Relaxed point defects in Bi3SbS6 (P21/m)

Each is one defect in a periodic cell, named by the atoms that it adds and removes. Nearby atoms may have rearranged, and its site needn't be the most stable one. Unless it was free, the lattice is the bulk crystal's, which may come from another functional.

Sb in place of one Bi atom (Bi17S36Sb7, charge +1, atomic moments summing to 0.7 μB), relaxed in r2SCAN+rVV10:
60
Lattice="-11.7041 0 -0.0161 3.5487 0 -11.1833 0 -11.8898 0" pbc="T T T"
Sb 1.307 -10.862 -11.007
Sb 1.308 -6.878 -10.985
Sb 1.305 -2.95 -10.982
S -3.782 -10.9 -10.438
S -3.818 -6.92 -10.439
S -3.823 -2.992 -10.442
S 2.651 -8.901 -9.936
S 2.662 -4.93 -9.923
S 2.651 -0.961 -9.937
Bi -1.97 -8.914 -9.507
Bi -1.978 -4.957 -9.512
Bi -1.971 -0.996 -9.505
S -0.121 -10.895 -8.936
S -0.102 -6.927 -8.921
S -0.102 -2.968 -8.917
S -6.372 -10.898 -8.223
S -6.387 -6.963 -8.208
S -6.387 -2.94 -8.206
Bi -8.882 -10.901 -7.5
Bi -8.905 -6.952 -7.43
Bi -8.907 -2.966 -7.428
S -2.895 -4.972 -6.762
S -2.847 -9.033 -6.701
S -2.85 -0.883 -6.705
Bi -5.642 -8.923 -6.368
Bi -5.666 -4.959 -6.386
Bi -5.646 -0.99 -6.367
S -8.433 -8.958 -5.703
S -8.437 -4.964 -5.708
S -8.434 -0.965 -5.704
S 0.207 -10.898 -5.519
S 0.272 -6.943 -5.476
S 0.279 -2.964 -5.479
Sb -2.446 -10.906 -4.856
Bi -2.514 -6.938 -4.807
Bi -2.512 -2.989 -4.816
S -4.993 -10.901 -4.37
S -5.26 -6.935 -4.425
S -5.25 -2.982 -4.424
Bi 0.757 -8.935 -3.769
Bi 0.756 -0.981 -3.772
Bi 0.762 -4.957 -3.745
S -1.82 -9.073 -3.069
S -1.823 -0.866 -3.078
S -1.765 -4.958 -2.975
S -8.07 -8.919 -2.276
S -8.07 -4.96 -2.282
S -8.07 -1 -2.277
Bi -6.199 -10.898 -1.681
Bi -6.204 -6.933 -1.699
Bi -6.203 -2.972 -1.698
S -10.828 -10.923 -1.278
S -10.838 -6.98 -1.286
S -10.835 -2.982 -1.279
S -4.381 -8.917 -0.752
S -4.361 -4.951 -0.763
S -4.379 -0.988 -0.75
Sb -9.501 -8.955 -0.212
Sb -9.461 -4.998 -0.205
Sb -9.493 -1.039 -0.209

Sb in place of one S atom (Bi18S35Sb7, charge +1), loosely relaxed in r2SCAN+rVV10:
60
Lattice="-11.7041 0 -0.0161 3.5487 0 -11.1833 0 -11.8898 0" pbc="T T T"
Sb 1.043 -10.65 -11.097
Sb -5.99 -8.894 -11.075
Sb 1.414 -6.871 -11.06
S -3.765 -10.905 -10.372
S -3.625 -3.037 -10.387
S 2.841 -0.458 -10.388
S -3.687 -6.815 -10.305
S 2.677 -4.942 -10.011
S 2.636 -8.835 -9.936
Bi -1.933 -0.986 -9.49
Bi -1.988 -8.87 -9.441
Bi -1.853 -4.946 -9.411
S -0.014 -6.948 -8.965
S 0.082 -2.843 -8.995
S -0.091 -10.861 -8.91
S -6.375 -2.987 -8.257
S -6.338 -10.842 -8.245
S -6.409 -6.948 -8.222
Bi -8.854 -10.89 -7.569
Bi -8.92 -6.961 -7.475
Bi -8.877 -3.028 -7.452
S -2.908 -5.012 -6.799
S -2.871 -0.997 -6.772
S -2.922 -8.936 -6.705
Bi -5.645 -4.969 -6.407
Bi -5.64 -1.003 -6.4
Bi -5.679 -8.925 -6.322
S -8.432 -0.99 -5.783
S -8.486 -8.966 -5.744
S -8.43 -4.957 -5.716
S 0.216 -10.913 -5.503
S 0.227 -6.972 -5.477
S 0.267 -3.03 -5.55
Bi -2.548 -10.939 -4.794
Bi -2.574 -6.953 -4.762
Bi -2.514 -2.999 -4.841
S -5.266 -2.96 -4.457
S -5.321 -10.935 -4.424
S -5.325 -6.915 -4.379
Bi 0.685 -8.929 -3.788
Bi 0.754 -4.972 -3.764
Bi 0.751 -1.041 -3.839
S -1.808 -8.921 -2.964
S -1.733 -4.951 -2.958
S -1.744 -1.083 -3.001
S -8.03 -1.051 -2.263
S -8.131 -4.952 -2.18
S -8.19 -8.925 -2.095
Bi -6.248 -10.881 -1.667
Bi -6.363 -6.943 -1.66
Bi -6.187 -2.991 -1.707
S -10.87 -6.982 -1.189
S -10.805 -3.055 -1.231
Sb -11.068 -11.157 -1.001
S -4.49 -8.862 -0.759
S -4.221 -4.88 -0.752
S -4.356 -0.96 -0.802
Sb -9.656 -5.03 -0.107
Sb -9.274 -1.303 -0.106
Sb -2.431 -3.112 -0.043

Sb in place of one S atom (Bi18S35Sb7, charge +3), loosely relaxed in r2SCAN+rVV10:
60
Lattice="-11.7041 0 -0.0161 3.5487 0 -11.1833 0 -11.8898 0" pbc="T T T"
Sb -5.743 -8.603 -11.191
Sb 1.226 -6.707 -10.991
Sb 1.401 -2.882 -11.039
S -3.768 -10.742 -10.357
S -4.082 -6.792 -10.424
S -3.725 -2.758 -10.335
S 2.786 -1.044 -10.07
Sb 0.353 -10.298 -10.013
S 2.662 -4.848 -9.932
S 2.388 -8.849 -9.816
Bi -2.09 -0.891 -9.522
Bi -1.818 -4.759 -9.381
Bi -2.09 -8.743 -9.241
S -0.113 -6.747 -8.852
S -0.061 -2.809 -8.945
S -6.372 -10.954 -8.21
S -6.511 -7.03 -8.188
S -6.389 -3.054 -8.196
Bi -8.859 -11.035 -7.528
Bi -8.907 -3.085 -7.469
Bi -9.009 -7.026 -7.399
S -2.917 -1.153 -6.758
S -2.943 -8.973 -6.617
S -2.873 -5.123 -6.564
Bi -5.732 -9.011 -6.297
Bi -5.765 -5.058 -6.347
Bi -5.65 -1.081 -6.345
S -8.499 -9.076 -5.74
S -8.457 -5.009 -5.68
S -8.438 -1.064 -5.737
S 0.227 -10.993 -5.582
S 0.215 -3.117 -5.463
S 0.155 -7.005 -5.422
Bi -2.527 -11.027 -4.879
Bi -2.57 -3.157 -4.805
Bi -2.61 -6.99 -4.623
S -5.272 -10.988 -4.391
S -5.318 -3.072 -4.402
S -5.379 -6.993 -4.341
Bi 0.859 -9.035 -3.885
Bi 0.969 -1.12 -3.904
Bi 0.731 -5.055 -3.69
S -1.788 -5.019 -2.866
S -1.611 -1.07 -2.902
S -1.641 -9.179 -2.849
S -8.14 -8.761 -2.215
S -8.081 -4.854 -2.173
S -8.032 -0.96 -2.218
Bi -6.244 -10.817 -1.687
Bi -6.332 -6.785 -1.68
Bi -6.151 -2.836 -1.717
S -10.573 -11.026 -1.492
S -10.813 -2.97 -1.359
Sb -1.318 -11.214 -1.121
S -10.885 -6.87 -1.089
S -4.439 -0.839 -0.793
S -4.324 -8.903 -0.576
S -4.402 -4.929 -0.648
Sb -9.575 -4.962 -0.088
Sb -9.558 -1.143 -0.147

Sb in place of one S atom (Bi18S35Sb7, charge +5), loosely relaxed in r2SCAN+rVV10:
60
Lattice="-11.7041 0 -0.0161 3.5487 0 -11.1833 0 -11.8898 0" pbc="T T T"
Sb -5.713 -8.567 -11.136
Sb 1.273 -7.124 -11.119
Sb 1.301 -2.785 -11.138
Sb -5.743 -1.426 -11.082
Sb 0.829 -10.906 -10.858
Sb -6.637 -5.013 -10.685
S -3.837 -7.05 -10.478
S -3.823 -2.907 -10.49
S -3.692 -10.921 -10.373
S 2.546 -8.979 -10.001
S 2.573 -0.93 -10.021
S 2.644 -4.959 -9.893
Bi -1.776 -4.968 -9.542
Bi -2.026 -8.936 -9.409
Bi -2.011 -1.018 -9.419
S -0.071 -6.905 -8.987
S -0.052 -3.042 -9.002
S -0.205 -10.923 -8.679
S -6.426 -6.986 -8.367
S -6.415 -2.913 -8.398
S -6.33 -10.876 -8.241
Bi -8.919 -6.909 -7.559
Bi -8.911 -2.967 -7.577
Bi -8.86 -10.886 -7.544
S -2.814 -8.871 -6.686
S -2.805 -1.005 -6.703
S -2.682 -4.935 -6.577
Bi -5.586 -8.94 -6.405
Bi -5.649 -4.944 -6.446
Bi -5.579 -0.946 -6.414
S -8.331 -4.938 -5.85
S -8.366 -8.914 -5.792
S -8.354 -0.989 -5.805
S 0.333 -10.853 -5.588
S 0.306 -6.818 -5.484
S 0.305 -3.021 -5.478
Bi -2.47 -10.882 -4.897
Bi -2.468 -6.829 -4.754
Bi -2.472 -3.038 -4.757
S -5.233 -10.898 -4.495
S -5.241 -6.84 -4.52
S -5.247 -3.032 -4.531
Bi 1.12 -8.829 -4.058
Bi 1.129 -1.007 -4.065
Bi 0.848 -4.925 -3.624
S -1.678 -4.938 -2.877
S -1.476 -9.028 -2.836
S -1.435 -0.853 -2.826
S -7.957 -4.979 -2.32
S -8.153 -8.977 -2.209
S -8.186 -0.984 -2.182
Bi -6.265 -6.847 -1.894
Bi -6.292 -3.079 -1.903
Bi -6.359 -10.932 -1.701
Sb -0.551 -10.871 -1.512
S -10.773 -6.903 -1.11
S -10.772 -3.09 -1.087
S -4.473 -4.957 -0.836
S -4.221 -9.061 -0.667
S -4.188 -0.883 -0.684

Sb in place of one S atom (Bi18S35Sb7, charge -1), loosely relaxed in r2SCAN+rVV10:
60
Lattice="-11.7041 0 -0.0161 3.5487 0 -11.1833 0 -11.8898 0" pbc="T T T"
Sb 1.339 -10.843 -11.014
Sb 1.264 -6.868 -10.999
Sb 1.282 -2.955 -10.999
S -3.759 -10.897 -10.398
S -3.717 -6.895 -10.407
S -3.73 -3.023 -10.408
S 2.639 -8.886 -9.897
S 2.658 -4.927 -9.933
S 2.653 -0.983 -9.891
Bi -1.948 -8.936 -9.479
Bi -1.967 -4.951 -9.48
Bi -1.946 -0.969 -9.483
S -0.12 -10.9 -8.856
S -0.071 -6.941 -8.911
S -0.07 -2.952 -8.914
S -6.391 -10.9 -8.239
S -6.403 -6.927 -8.222
S -6.398 -2.983 -8.221
Bi -8.91 -10.903 -7.491
Bi -8.935 -6.943 -7.459
Bi -8.932 -2.979 -7.477
S -2.892 -8.931 -6.77
S -2.949 -4.961 -6.815
S -2.9 -0.981 -6.774
Bi -5.653 -8.914 -6.389
Bi -5.665 -4.96 -6.372
Bi -5.652 -0.999 -6.389
S -8.434 -8.934 -5.728
S -8.45 -4.965 -5.721
S -8.439 -1.001 -5.733
S 0.238 -6.881 -5.562
S 0.246 -3.005 -5.563
S 0.276 -10.894 -5.518
Bi -2.513 -10.903 -4.809
Bi -2.477 -6.921 -4.827
Bi -2.486 -2.991 -4.825
S -5.263 -10.904 -4.421
S -5.264 -6.955 -4.424
S -5.26 -2.968 -4.425
Bi 0.776 -4.957 -3.853
Bi 0.81 -8.976 -3.758
Bi 0.814 -0.953 -3.797
S -1.731 -8.89 -3.005
S -1.732 -4.958 -2.994
S -1.728 -1.039 -3.011
S -8.039 -4.958 -2.27
S -8.037 -8.893 -2.222
S -8.05 -1.01 -2.22
Bi -6.194 -10.898 -1.659
Bi -6.161 -6.934 -1.68
Bi -6.173 -2.97 -1.682
Sb -11.154 -10.917 -1.325
S -10.811 -6.918 -1.26
S -10.807 -3.039 -1.261
S -4.339 -8.91 -0.765
S -4.356 -0.99 -0.775
S -4.278 -4.945 -0.743
Sb -9.503 -8.838 -0.155
Sb -9.463 -4.98 -0.203
Sb -9.513 -1.126 -0.153

Sb in place of one S atom (Bi18S35Sb7, charge +4, atomic moments summing to 0.6 μB), relaxed in r2SCAN+rVV10:
60
Lattice="-11.7041 0 -0.0161 3.5487 0 -11.1833 0 -11.8898 0" pbc="T T T"
Sb -5.75 -8.602 -11.191
Sb 1.213 -6.712 -10.988
Sb 1.352 -2.852 -11.007
S -3.817 -10.771 -10.39
S -3.93 -6.921 -10.322
S -3.704 -2.719 -10.305
Sb 0.462 -10.336 -10.189
S 2.692 -0.984 -10.049
S 2.44 -8.84 -9.858
S 2.648 -4.847 -9.913
Bi -2.062 -0.869 -9.478
Bi -1.829 -4.774 -9.362
Bi -2.197 -8.774 -9.328
S -0.15 -6.8 -8.863
S -0.084 -2.812 -8.913
S -6.363 -10.961 -8.188
S -6.506 -7.039 -8.188
S -6.407 -3.051 -8.194
Bi -8.862 -11.023 -7.525
Bi -8.925 -3.09 -7.459
Bi -9.008 -7.022 -7.414
S -2.964 -8.959 -6.659
S -2.927 -1.179 -6.745
S -2.869 -5.139 -6.549
Bi -5.736 -9.018 -6.296
Bi -5.769 -5.059 -6.35
Bi -5.654 -1.096 -6.336
S -8.503 -9.059 -5.738
S -8.456 -5.023 -5.679
S -8.441 -1.058 -5.731
S 0.227 -11.003 -5.616
S 0.209 -3.124 -5.467
S 0.154 -7.011 -5.418
Bi -2.546 -11.032 -4.922
Bi -2.595 -3.182 -4.782
Bi -2.611 -6.997 -4.622
S -5.259 -10.999 -4.387
S -5.33 -3.09 -4.382
S -5.378 -6.984 -4.33
Bi 0.989 -1.105 -3.978
Bi 0.894 -9.047 -3.918
Bi 0.744 -5.063 -3.694
S -1.623 -9.203 -2.852
S -1.779 -5.038 -2.864
S -1.619 -1.078 -2.929
S -8.138 -8.746 -2.211
S -8.037 -0.959 -2.211
S -8.063 -4.829 -2.095
Bi -6.244 -10.809 -1.707
Bi -6.303 -6.77 -1.717
Bi -6.144 -2.833 -1.684
S -10.572 -11.008 -1.467
S -10.816 -2.978 -1.28
Sb -1.304 -11.206 -1.223
S -10.858 -6.841 -1.081
S -4.408 -0.787 -0.737
S -4.328 -8.876 -0.612
S -4.405 -4.919 -0.636
Sb -9.495 -1.102 -0.114
Sb -9.68 -4.887 -0.05

S in place of one Bi atom (Bi17S37Sb6, charge +1), relaxed in r2SCAN+rVV10:
60
Lattice="-11.7041 0 -0.0161 3.5487 0 -11.1833 0 -11.8898 0" pbc="T T T"
Sb 1.239 -6.744 -11.126
Sb 1.251 -2.954 -11.132
Sb -6.653 -9.011 -10.901
Sb -6.656 -1.181 -10.601
S -3.806 -10.886 -10.542
S -3.685 -6.954 -10.458
S -3.722 -2.922 -10.466
S 2.613 -8.833 -9.994
S 2.636 -4.929 -9.962
S 2.61 -1.04 -9.939
Bi -1.838 -8.896 -9.516
Bi -2.01 -4.926 -9.535
Bi -1.849 -0.974 -9.55
S 0.029 -10.876 -9.036
S -0.064 -6.897 -8.982
S -0.06 -2.944 -8.992
S -6.449 -2.925 -8.458
S -6.497 -10.938 -8.415
S -6.393 -6.972 -8.357
Bi -8.864 -6.909 -7.514
Bi -8.926 -2.999 -7.536
Bi -8.974 -10.92 -7.362
S -2.788 -8.967 -6.768
S -2.794 -5.004 -6.787
S -2.806 -1.016 -6.782
Bi -5.578 -5.001 -6.471
Bi -5.597 -8.968 -6.419
Bi -5.59 -0.978 -6.361
S -8.329 -4.958 -5.8
S -8.331 -8.924 -5.75
S -8.348 -1.048 -5.746
S 0.346 -10.943 -5.405
S 0.329 -7 -5.405
S 0.337 -2.981 -5.424
Bi -2.518 -10.946 -4.855
Bi -2.436 -6.981 -4.863
Bi -2.444 -2.989 -4.854
S -5.286 -6.928 -4.601
S -5.259 -10.923 -4.501
S -5.252 -3.005 -4.548
Bi 0.741 -5.004 -3.703
Bi 0.783 -1.033 -3.654
Bi 0.769 -8.995 -3.612
S -1.756 -4.989 -2.974
S -1.718 -1.048 -2.953
S -1.744 -8.957 -2.948
S -8 -4.985 -2.273
S -7.931 -0.586 -2.16
S -7.981 -9.236 -2.089
Bi -6.218 -6.981 -1.71
Bi -6.175 -2.761 -1.703
S -6.926 -10.866 -1.403
S -10.753 -6.982 -1.27
S -10.715 -3.04 -1.19
S -11.02 -10.921 -1.127
S -4.399 -4.941 -0.846
S -4.263 -1.003 -0.778
S -4.221 -8.903 -0.75
Sb -9.397 -5.026 -0.18
Sb -2.405 -10.658 -0.127

S in place of one Bi atom (Bi17S37Sb6, charge +3), loosely relaxed in r2SCAN+rVV10:
60
Lattice="-11.7041 0 -0.0161 3.5487 0 -11.1833 0 -11.8898 0" pbc="T T T"
Sb 1.338 -10.834 -10.985
Sb 1.296 -6.896 -11.007
Sb 1.378 -2.919 -10.944
S -3.761 -10.847 -10.49
S -3.8 -6.887 -10.431
S -3.816 -2.917 -10.43
S 2.653 -8.862 -9.93
S 2.663 -4.897 -9.868
S 2.67 -0.949 -9.876
Bi -1.952 -8.825 -9.524
Bi -1.978 -4.888 -9.542
Bi -1.933 -0.929 -9.542
S -0.1 -10.827 -8.94
S -0.112 -6.878 -8.931
S -0.092 -2.925 -8.925
S -6.362 -10.932 -8.195
S -6.35 -7.036 -8.211
S -6.392 -3.008 -8.174
Bi -8.979 -10.905 -7.352
Bi -8.893 -7.03 -7.438
Bi -8.948 -3.053 -7.392
S -2.849 -8.835 -6.909
S -2.821 -5.048 -6.701
S -2.785 -0.881 -6.56
Bi -5.559 -8.953 -6.501
Bi -5.707 -1.077 -6.429
Bi -5.644 -5.036 -6.323
S -8.369 -8.936 -5.665
S -8.413 -5.041 -5.68
S 0.341 -10.917 -5.61
S -8.393 -1.015 -5.648
S 0.218 -6.966 -5.537
S 0.272 -2.991 -5.467
S -2.69 -11.407 -4.882
Bi -2.487 -7.153 -4.849
Bi -2.547 -3.166 -4.789
S -4.646 -11.077 -4.369
S -5.11 -6.999 -4.36
S -5.257 -3.059 -4.439
Bi 0.834 -0.923 -3.899
Bi 0.71 -8.999 -3.819
Bi 0.79 -5.024 -3.774
S -1.965 -0.67 -3.279
S -1.824 -8.992 -3.123
S -1.812 -5.19 -3.058
S -8.12 -8.871 -2.256
S -8.131 -0.938 -2.26
S -8.114 -4.914 -2.247
Bi -6.254 -10.837 -1.666
Bi -6.232 -6.896 -1.678
Bi -6.267 -2.935 -1.686
S -10.905 -10.895 -1.295
S -10.877 -6.914 -1.262
S -10.895 -2.975 -1.306
S -4.355 -8.845 -0.793
S -4.411 -4.91 -0.772
S -4.414 -0.926 -0.729
Sb -9.575 -8.913 -0.219
Sb -9.55 -4.96 -0.191
Sb -9.59 -1.013 -0.218

S in place of one Bi atom (Bi17S37Sb6, charge -1), loosely relaxed in r2SCAN+rVV10:
60
Lattice="-11.7041 0 -0.0161 3.5487 0 -11.1833 0 -11.8898 0" pbc="T T T"
Sb 1.333 -3.002 -11.016
Sb -6.728 -8.852 -10.621
S -4.117 -10.942 -10.504
S -3.671 -6.921 -10.453
S -3.697 -2.917 -10.402
S 2.66 -1.004 -9.996
S 2.605 -8.866 -9.883
S 2.688 -4.795 -9.778
Bi -1.874 -8.865 -9.706
Bi -1.988 -4.946 -9.511
Bi -1.82 -1.002 -9.49
S -0.007 -10.85 -9.008
S -0.09 -6.991 -8.992
S -0.079 -2.925 -8.89
S -6.427 -10.892 -8.356
S -6.425 -6.972 -8.402
S -6.322 -2.96 -8.266
Bi -8.936 -10.963 -7.451
Bi -8.916 -6.98 -7.535
Bi -8.824 -3.045 -7.543
S -2.811 -8.994 -6.964
S -2.817 -4.949 -6.782
S -2.81 -1.081 -6.757
Bi -5.56 -8.98 -6.388
Bi -5.612 -4.965 -6.439
Bi -5.63 -0.987 -6.363
S -8.334 -8.941 -5.78
S -8.341 -5.011 -5.787
S -8.326 -0.99 -5.731
S 0.402 -10.939 -5.458
S 0.369 -7.016 -5.486
S 0.313 -2.986 -5.384
Bi -2.471 -10.914 -4.915
Bi -2.38 -7.026 -4.95
Bi -2.492 -3.007 -4.828
S -5.167 -10.874 -4.467
S -5.182 -6.966 -4.525
S -5.299 -3.011 -4.529
Bi 0.877 -8.954 -3.752
Bi 0.746 -1.011 -3.65
Bi 0.712 -4.945 -3.624
S -1.624 -8.962 -3.033
S -1.837 -5.109 -3.038
S -1.803 -0.973 -2.987
S -8.121 -4.92 -2.185
S -8.194 -1.005 -2.247
S -7.716 -9.134 -2.132
Bi -6.193 -6.938 -1.76
Bi -6.447 -2.872 -1.729
S -11.061 -3.219 -1.392
S -10.839 -10.859 -1.169
S -10.806 -6.968 -1.2
S -6.607 -10.44 -1.027
S -4.074 -8.603 -0.892
S -4.261 -4.911 -0.721
S -4.23 -0.94 -0.713
Sb -2.471 -6.85 -0.06
Sb -9.758 -4.932 -0.134
Sb -9.435 -0.797 -0.131
Sb -2.356 -11.192 -0.004

S in place of one Bi atom (Bi17S37Sb6, charge -3), loosely relaxed in r2SCAN+rVV10:
60
Lattice="-11.7041 0 -0.0161 3.5487 0 -11.1833 0 -11.8898 0" pbc="T T T"
Sb 1.434 -10.871 -11.081
Sb 1.171 -6.998 -11.15
Sb 1.206 -2.875 -11.143
S -3.736 -7.059 -10.431
S -3.745 -2.869 -10.438
S -4.484 -10.911 -10.194
S 2.653 -8.869 -10.045
S 2.659 -1.013 -10.033
S 2.869 -4.948 -9.737
Bi -1.815 -8.949 -9.62
Bi -1.993 -4.967 -9.612
Bi -1.803 -0.976 -9.631
S 0.048 -10.909 -8.972
S -0.07 -6.88 -8.967
S -0.056 -3.041 -8.979
S -6.269 -6.992 -8.236
S -6.27 -2.911 -8.232
S -6.493 -10.896 -8.149
Bi -8.801 -6.876 -7.663
Bi -8.808 -3.036 -7.661
Bi -8.994 -10.899 -7.311
S -2.895 -8.942 -6.819
S -2.866 -4.952 -6.831
S -2.896 -0.946 -6.829
Bi -5.611 -4.949 -6.404
Bi -5.633 -8.96 -6.28
Bi -5.632 -0.939 -6.287
S -8.412 -4.962 -5.842
S -8.409 -8.895 -5.699
S -8.408 -1.021 -5.705
S 0.316 -10.889 -5.502
S 0.295 -6.942 -5.512
S 0.301 -2.941 -5.519
Bi -2.451 -6.957 -4.888
Bi -2.442 -2.933 -4.896
Bi -2.552 -10.893 -4.834
S -5.227 -6.909 -4.438
S -5.225 -2.997 -4.442
S -5.199 -10.894 -4.312
Bi 0.853 -8.885 -3.804
Bi 0.865 -1.001 -3.813
Bi 0.726 -4.947 -3.675
S -1.829 -4.94 -3.067
S -1.696 -8.903 -3.019
S -1.686 -1.002 -3.025
S -8.127 -9.035 -2.206
S -8.09 -4.973 -2.211
S -8.111 -0.91 -2.196
Bi -6.367 -7.033 -1.753
Bi -6.353 -2.907 -1.756
S -10.993 -6.792 -1.43
S -10.963 -3.142 -1.401
S -10.907 -10.941 -1.27
S -4.457 -4.978 -0.857
S -4.079 -8.727 -0.764
S -4.084 -1.19 -0.775
S -6.33 -10.9 -0.176
Sb -9.527 -9.009 -0.217
Sb -9.834 -4.988 -0.164
Sb -9.5 -0.996 -0.199

S in place of one Bi atom (Bi17S37Sb6, charge -5), loosely relaxed in r2SCAN+rVV10:
60
Lattice="-11.7041 0 -0.0161 3.5487 0 -11.1833 0 -11.8898 0" pbc="T T T"
Sb 1.33 -10.688 -10.994
Sb 1.317 -6.875 -10.886
Sb 1.253 -2.866 -10.915
S -4.132 -6.729 -10.46
S -3.875 -10.858 -10.438
S -3.642 -2.88 -10.421
Bi -2.009 -8.887 -9.893
S 2.716 -8.805 -9.884
S 2.746 -1.247 -9.674
S 2.666 -5.043 -9.627
Bi -1.914 -0.925 -9.584
Bi -1.976 -4.94 -9.528
S 0.024 -10.889 -8.936
S -0.163 -6.966 -8.881
S -0.196 -2.937 -8.817
S -6.418 -10.904 -8.179
S -6.419 -6.918 -8.169
S -6.324 -2.989 -8.13
Bi -8.867 -2.96 -7.472
Bi -8.963 -10.831 -7.362
Bi -8.93 -6.847 -7.423
S -2.914 -8.677 -6.98
S -2.935 -0.956 -6.948
S -2.895 -4.904 -6.822
Bi -5.579 -8.888 -6.34
Bi -5.668 -4.964 -6.317
Bi -5.653 -0.887 -6.294
S -8.413 -0.957 -5.703
S -8.346 -8.918 -5.635
S -8.351 -4.985 -5.627
S 0.413 -10.688 -5.54
S 0.384 -6.777 -5.359
S 0.363 -2.872 -5.41
Bi -2.439 -10.753 -5.096
Bi -2.483 -6.897 -4.884
Bi -2.415 -2.914 -4.947
S -5.031 -10.813 -4.436
S -5.13 -2.989 -4.424
S -5.165 -6.971 -4.342
Bi 0.902 -8.795 -3.734
Bi 0.628 -0.894 -3.7
Bi 0.758 -4.887 -3.453
S -1.975 -0.773 -3.208
S -1.701 -8.898 -3.113
S -1.868 -4.832 -3.032
S -6.895 -0.432 -2.433
S -8.594 -1.561 -2.272
S -8.081 -9.005 -2.242
S -8.092 -5.017 -2.214
Bi -6.026 -2.86 -1.723
Bi -6.256 -7.181 -1.495
S 0.341 -2.659 -1.453
S -11.011 -6.733 -1.358
S -10.832 -10.961 -1.156
S -3.924 -9.116 -0.757
S -4.375 -5.034 -0.744
S -4.015 -1.165 -0.693
Sb -9.46 -5.126 -0.201
Sb -9.16 -9.3 -0.092
Sb -9.909 -1.187 -0.114

S in place of one Bi atom (Bi17S37Sb6, charge +2, atomic moments summing to 0.6 μB), loosely relaxed in r2SCAN+rVV10:
60
Lattice="-11.7041 0 -0.0161 3.5487 0 -11.1833 0 -11.8898 0" pbc="T T T"
Sb 1.326 -10.826 -11.001
Sb 1.277 -6.897 -10.998
Sb 1.383 -2.927 -10.963
S -3.762 -10.856 -10.479
S -3.802 -6.883 -10.438
S -3.807 -2.916 -10.423
S 2.647 -8.865 -9.937
S 2.671 -4.89 -9.881
S 2.674 -0.951 -9.907
Bi -1.972 -8.826 -9.491
Bi -1.986 -4.889 -9.538
Bi -1.922 -0.934 -9.53
S -0.094 -10.836 -8.944
S -0.108 -6.874 -8.919
S -0.083 -2.926 -8.933
S -6.379 -10.964 -8.208
S -6.356 -7.041 -8.208
S -6.386 -2.987 -8.184
Bi -8.981 -10.914 -7.378
Bi -8.907 -7.03 -7.422
Bi -8.936 -3.054 -7.415
S -2.881 -8.925 -6.866
S -2.856 -4.991 -6.732
S -2.8 -0.848 -6.559
Bi -5.568 -8.968 -6.498
Bi -5.707 -1.075 -6.422
Bi -5.637 -5.041 -6.329
S -8.393 -8.955 -5.679
S -8.42 -5.028 -5.695
S -8.41 -1.017 -5.655
S 0.322 -10.924 -5.612
S 0.252 -6.962 -5.523
S 0.269 -2.987 -5.488
S -2.681 -11.388 -4.86
Bi -2.495 -7.161 -4.836
Bi -2.541 -3.16 -4.789
S -5.184 -7.012 -4.41
S -5.262 -3.067 -4.429
S -4.644 -11.075 -4.345
Bi 0.831 -0.933 -3.911
Bi 0.697 -9.002 -3.814
Bi 0.774 -5.012 -3.77
S -1.959 -0.685 -3.27
S -1.804 -9.017 -3.084
S -1.785 -5.101 -3.021
S -8.103 -8.872 -2.261
S -8.101 -4.91 -2.258
S -8.121 -0.941 -2.26
Bi -6.206 -6.896 -1.688
Bi -6.262 -2.938 -1.684
Bi -6.241 -10.834 -1.649
S -10.887 -10.896 -1.292
S -10.862 -6.909 -1.268
S -10.881 -2.967 -1.299
S -4.355 -8.851 -0.79
S -4.4 -4.909 -0.774
S -4.408 -0.924 -0.719
Sb -9.556 -8.909 -0.227
Sb -9.527 -4.958 -0.196
Sb -9.581 -1.007 -0.213

S in place of one Sb atom (Bi18S37Sb5, charge +1), loosely relaxed in r2SCAN+rVV10:
60
Lattice="-11.7041 0 -0.0161 3.5487 0 -11.1833 0 -11.8898 0" pbc="T T T"
Sb 1.138 -6.713 -11.102
Sb 1.085 -2.964 -11.102
S -3.778 -10.888 -10.5
S 1.375 -10.897 -10.425
S -3.765 -6.94 -10.423
S -3.772 -2.976 -10.411
S 2.574 -9.288 -9.961
S 2.573 -4.903 -10.011
S 2.545 -0.67 -9.971
Bi -1.988 -8.873 -9.566
Bi -2.032 -1.025 -9.535
Bi -2.007 -4.951 -9.393
S -0.015 -10.899 -8.854
S -0.104 -6.936 -8.94
S -0.125 -2.931 -8.92
S -6.439 -6.963 -8.286
S -6.452 -2.961 -8.274
S -6.337 -10.917 -8.21
Bi -8.828 -10.901 -7.381
Bi -8.918 -6.939 -7.443
Bi -8.93 -2.986 -7.416
S -2.86 -8.913 -6.8
S -2.888 -4.956 -6.794
S -2.857 -1.03 -6.789
Bi -5.613 -8.915 -6.418
Bi -5.652 -4.965 -6.443
Bi -5.621 -1.022 -6.409
S -8.391 -8.885 -5.688
S -8.422 -4.979 -5.729
S -8.385 -1.052 -5.677
S 0.31 -10.903 -5.488
S 0.285 -6.924 -5.487
S 0.281 -3.006 -5.473
Bi -2.475 -10.907 -4.83
Bi -2.481 -6.979 -4.804
Bi -2.49 -2.956 -4.788
S -5.237 -10.909 -4.46
S -5.261 -6.928 -4.452
S -5.267 -3.019 -4.445
Bi 0.763 -8.918 -3.765
Bi 0.765 -1.01 -3.758
Bi 0.75 -4.972 -3.709
S -1.751 -8.943 -2.992
S -1.75 -0.991 -2.985
S -1.751 -4.979 -2.949
S -7.975 -8.894 -2.304
S -7.991 -1.019 -2.305
S -8.133 -4.953 -2.225
Bi -6.055 -10.88 -1.74
Bi -6.208 -6.933 -1.75
Bi -6.232 -2.953 -1.743
S -10.701 -10.916 -1.336
S -10.836 -7.005 -1.195
S -10.845 -2.941 -1.224
S -4.395 -8.854 -0.821
S -4.383 -1.058 -0.791
S -4.184 -4.924 -0.706
Sb -9.38 -8.981 -0.22
Sb -9.585 -4.98 -0.177
Sb -9.407 -0.984 -0.235
